Crystal record: Ca2PbP2 (P-4m2)

The formula and the starting structure were drawn at random, so another structure may well be more stable.

Structure relaxed by PBE in the program VASP. Also run on that structure: the hybrid HSE06 (VASP) and rSCAN (GPAW). Relaxed separately: the machine-learned potential MACE-MPA-0.

Computing times, on virtual CPUs of a shared server
Method | k-points | One run
PBE (VASP) | 9×9×5 | not given
rSCAN (GPAW) | 9×9×5 | 8.2 min on 2 CPUs
HSE06 (VASP) | 5×5×3 | not given
MACE-MPA-0 | n/a | under 1 s on 1 CPU
One run is the wall time to compute the 5-atom cell from scratch, at fixed geometry with those k-points, plus any analysis of its bands, orbitals and charges, which differs between methods.

A machine-learned potential finds that this structure, once disturbed, distorts and gains at least 27 meV per atom. Spin-orbit coupling is left out of the properties listed below, though the crystal holds Pb. The formation energy's elemental references include orthorhombic P. In rSCAN, the valence edge lies off the points of symmetry and was only roughly located, which at times puts the hole mass 10% or more off.

The crystal is tetragonal (P-4m2). Its primitive cell in POSCAR format:
Ca2PbP2
1.0
4.1223 0 0
0 4.1223 0
0 0 7.914
P Ca Pb
2 2 1
Direct
0.5 0 0.2224
0 0.5 0.7776
0 0.5 0.1497
0.5 0 0.8503
0 0 0.5

Property | Method and value
Band gap (eV) | PBE gives 0.25, HSE06 gives 0.50, rSCAN gives 0.35
Formation energy (eV/atom) | PBE gives −0.686, MACE-MPA-0 gives −0.693
Volume per atom (Å³) | PBE gives 26.90, MACE-MPA-0 gives 26.93
Harmonic-mean hole mass (m_e) | rSCAN gives 0.40
Highest TO phonon at Γ (cm⁻¹) | PBE gives 227, MACE-MPA-0 gives 234

LDA in the program GPAW disagrees on the volume per atom, giving 24.84 Å³.

At 0 K, PBE finds it unstable against strain.